Relaxed structures: I4/mmm Pt2Si(101) on C2/m Gd3BiO3(20-1)

3 cells of Pt2Si(101) on 1 of Gd3BiO3(20-1), with [010] along [010]; the film is strained by −0.1% and −2.9% in the plane and +1.8% along its normal. The learned potential PET-MAD placed the film on the substrate, for up to three pairs of terminations. DFT then relaxed up to 6 Å on each side of the interface, with the rest of the substrate held and the rest of the film rigid, and the same atoms of each slab alone.

The interface (8 Bi, 24 Gd, 24 O, 24 Pt and 12 Si atoms), relaxed in r2SCAN+rVV10:
92
Lattice="3.9347 0 0 -1.9673 10.3994 0 0 0 51.84" pbc="T T F"
Bi -0.007 5.582 6.772
Gd 0 8.939 7.851
Gd 1.967 2.775 8.617
O 1.968 8.703 8.795
O 1.968 0.373 9.066
Gd 1.966 6.37 9.313
O 0.001 2.412 9.541
O 1.967 4.322 10.111
Gd 0.001 0.246 10.251
O 0.001 6.464 10.448
Gd 0 4.114 11.18
O 1.968 8.94 11.876
Gd 0 7.789 12.157
Bi 1.967 1.777 12.717
Bi 1.967 5.599 13.496
Gd 1.967 9.987 14.056
O 0 8.877 14.363
Gd 0 3.248 15.094
Gd 0 7.002 15.727
O 0 0.778 15.938
O 1.967 3.025 16.193
O 0 4.956 16.59
O 1.967 7.203 16.846
Gd 1.967 0.979 17.056
Gd 1.967 4.733 17.689
O 0 9.503 18.42
Gd 1.967 8.394 18.727
Bi 0 2.382 19.287
Bi 0 6.204 20.066
Gd 1.967 0.192 20.626
O 1.967 9.482 20.933
Gd 1.967 3.852 21.664
Gd 1.967 7.607 22.297
O 1.967 1.382 22.508
O 0 3.629 22.764
O 1.967 5.561 23.16
O 0 7.808 23.416
Gd 0 1.583 23.626
Gd 0 5.338 24.259
O 1.967 10.108 24.991
Gd 0 8.999 25.297
Bi 1.967 2.986 25.857
Bi 1.967 6.809 26.636
Gd 0 0.776 27.08
O -0.001 10.124 27.495
Gd -0.001 4.504 28.266
O -0.002 2.036 28.912
Gd -0.002 8.357 29.051
O 1.967 4.191 29.39
O -0.001 6.164 29.818
Gd 1.966 1.945 29.897
O 1.966 8.142 30.118
O -0.002 10.199 30.617
Gd 1.966 5.978 30.856
Gd 1.964 9.605 31.791
Bi -0.003 3.39 32.067
Pt 1.968 4.609 33.72
Pt 0 8.154 33.681
Pt 0.002 1.266 33.895
Si 1.967 6.954 34.12
Si 1.97 0.046 34.396
Si 0.003 3.556 34.81
Pt 0.002 5.867 35.355
Pt 1.968 9.299 35.358
Pt 1.969 2.379 35.525
Pt 1.963 0.026 37.03
Pt 1.967 7.005 36.963
Pt -0.001 3.545 37.169
Si 1.962 9.284 37.84
Si 1.965 2.331 37.932
Si -0.001 5.865 37.855
Pt -0.004 1.196 38.723
Pt 1.963 4.663 38.723
Pt -0.004 8.129 38.723
Pt 1.963 2.239 40.377
Pt -0.005 5.705 40.377
Pt 1.963 9.172 40.377
Si -0.004 1.073 41.209
Si 1.963 4.539 41.209
Si -0.004 8.006 41.209
Pt -0.005 3.364 42.046
Pt 1.963 6.831 42.046
Pt -0.005 10.297 42.046
Pt -0.007 1.053 43.642
Pt 1.961 4.519 43.642
Pt -0.007 7.986 43.642
Si -0.008 3.375 44.61
Si 1.96 6.841 44.61
Si -0.007 10.308 44.61
Pt 1.958 2.212 45.158
Pt -0.009 5.678 45.158
Pt 1.958 9.145 45.158

The slab of C2/m Gd3BiO3(20-1) alone (8 Bi, 24 Gd and 24 O atoms), relaxed in r2SCAN+rVV10:
56
Lattice="3.9347 0 0 -1.9673 10.3994 0 0 0 40.32" pbc="T T F"
Bi -0.007 5.582 7.28
Gd 0 8.939 8.358
Gd 1.967 2.775 9.125
O 1.968 8.703 9.303
O 1.968 0.373 9.574
Gd 1.966 6.37 9.821
O 0.001 2.412 10.049
O 1.967 4.322 10.618
Gd 0.001 0.246 10.759
O 0.001 6.464 10.956
Gd 0 4.114 11.688
O 1.968 8.94 12.384
Gd 0 7.789 12.665
Bi 1.967 1.777 13.225
Bi 1.967 5.599 14.004
Gd 1.967 9.987 14.564
O 0 8.877 14.87
Gd 0 3.248 15.602
Gd 0 7.002 16.235
O 0 0.778 16.445
O 1.967 3.025 16.701
O 0 4.956 17.097
O 1.967 7.203 17.353
Gd 1.967 0.979 17.564
Gd 1.967 4.733 18.197
O 0 9.503 18.928
Gd 1.967 8.394 19.235
Bi 0 2.382 19.795
Bi 0 6.204 20.574
Gd 1.967 0.192 21.134
O 1.967 9.482 21.44
Gd 1.967 3.852 22.172
Gd 1.967 7.607 22.805
O 1.967 1.382 23.015
O 0 3.629 23.271
O 1.967 5.561 23.668
O 0 7.808 23.923
Gd 0 1.583 24.134
Gd 0 5.338 24.767
O 1.967 10.108 25.498
Gd 0 8.999 25.805
Bi 1.967 2.986 26.365
Bi 1.967 6.809 27.144
Gd 0 0.781 27.634
O 0 10.079 28.004
Gd 0 4.48 28.69
O 0 2.086 29.426
Gd 0 8.318 29.544
O 1.967 4.228 29.81
O 0 6.147 30.331
Gd 1.967 2.107 30.51
O 1.968 8.181 30.705
O 0 10.204 31.166
Gd 1.968 5.835 31.309
Gd 1.968 9.831 32.135
Bi 0 2.998 33.135

The strained slab of I4/mmm Pt2Si(101) alone (24 Pt and 12 Si atoms), relaxed in r2SCAN+rVV10:
36
Lattice="3.9347 0 0 -1.9673 10.3994 0 0 0 25.6" pbc="T T F"
Pt -0.003 1.209 7.17
Pt 1.965 4.676 7.17
Pt -0.003 8.142 7.17
Si 1.964 0.045 7.754
Si -0.004 3.511 7.754
Si 1.964 6.978 7.754
Pt 1.964 2.357 8.675
Pt -0.003 5.824 8.675
Pt 1.964 9.29 8.675
Pt 1.964 0.025 10.29
Pt -0.004 3.491 10.29
Pt 1.964 6.958 10.29
Si 1.965 2.314 11.133
Si -0.003 5.78 11.133
Si 1.965 9.247 11.133
Pt -0.002 1.136 11.975
Pt 1.966 4.603 11.975
Pt -0.002 8.069 11.975
Pt 1.965 2.178 13.629
Pt -0.002 5.645 13.629
Pt 1.965 9.111 13.629
Si -0.002 1.012 14.46
Si 1.966 4.479 14.46
Si -0.002 7.945 14.46
Pt -0.002 3.304 15.297
Pt 1.965 6.77 15.297
Pt -0.002 10.237 15.297
Pt -0.004 0.992 16.893
Pt 1.963 4.459 16.893
Pt -0.004 7.925 16.893
Si -0.005 3.314 17.861
Si 1.963 6.781 17.861
Si -0.005 10.247 17.861
Pt 1.961 2.151 18.409
Pt -0.006 5.618 18.409
Pt 1.961 9.084 18.409
